Relaxed crystal structures

SrGa2Sb2 (R-3m), relaxed in r2SCAN:
{"group": "R-3m", "cell": {"a": 4.37, "c": 26.783}, "sites": [["Sr", "3a", 0, 0, 0], ["Ga", "6c", 0, 0, 0.4545], ["Sb", "6c", 0, 0, 0.2504]]}

CaGa2Sb2 (R-3m), relaxed in r2SCAN:
{"group": "R-3m", "cell": {"a": 4.301, "c": 26.123}, "sites": [["Ca", "3a", 0, 0, 0], ["Ga", "6c", 0, 0, 0.4534], ["Sb", "6c", 0, 0, 0.2544]]}

CaAl2As2 (R-3m), relaxed in r2SCANh:
{"group": "R-3m", "cell": {"a": 3.972, "c": 25.493}, "sites": [["Ca", "3a", 0, 0, 0], ["Al", "6c", 0, 0, 0.4497], ["As", "6c", 0, 0, 0.2576]]}
